Relaxed crystal structures

Hg5In2S8 (I-4m2), relaxed in r2SCAN:
{"group": "I-4m2", "cell": {"a": 8.223, "c": 11.491}, "sites": [["Hg", "2a", 0, 0, 0], ["Hg", "8h", 0.2259, 0.7259, 0.25], ["In", "4f", 0, 0.5, -0.0005], ["S", "8i", 0.2377, 0, 0.606], ["S", "8i", 0.2541, 0, 0.1293]]}

Hg5In2S8 (C2), relaxed in r2SCAN:
{"group": "I2", "cell": {"a": 5.897, "b": 22.87, "c": 5.83, "beta": 89.63}, "sites": [["In", "2a", 0, 0.5, 0], ["In", "2b", 0.5, 0.123, 0], ["Hg", "2b", 0.5, 0.6161, 0], ["Hg", "2a", 0, 0.2597, 0], ["Hg", "2a", 0, 0.7511, 0], ["Hg", "2b", 0.5, 0.384, 0], ["Hg", "2b", 0.5, 0.8904, 0], ["S", "4c", 0.2535, 0.0583, 0.2336], ["S", "4c", 0.2484, 0.1852, 0.7587], ["S", "4c", 0.251, 0.317, 0.2595], ["S", "4c", 0.2659, 0.4494, 0.7426]]}

CuIn5S8 (F-43m), relaxed in r2SCAN:
{"group": "F-43m", "cell": {"a": 10.729}, "sites": [["Cu", "4a", 0, 0, 0], ["In", "4c", 0.25, 0.25, 0.25], ["In", "16e", 0.6313, 0.6313, 0.6313], ["S", "16e", 0.3839, 0.3839, 0.3839], ["S", "16e", 0.8732, 0.8732, 0.8732]]}

CuIn5S8 (P-42m), relaxed in r2SCAN:
{"group": "P-42m", "cell": {"a": 5.607, "c": 11.099}, "sites": [["Cu", "1a", 0, 0, 0], ["In", "1b", 0.5, 0.5, 0.5], ["In", "4m", 0, 0.5, 0.2368], ["S", "4n", 0.2487, 0.2487, 0.1087], ["S", "4n", 0.2365, 0.2365, 0.6204]]}
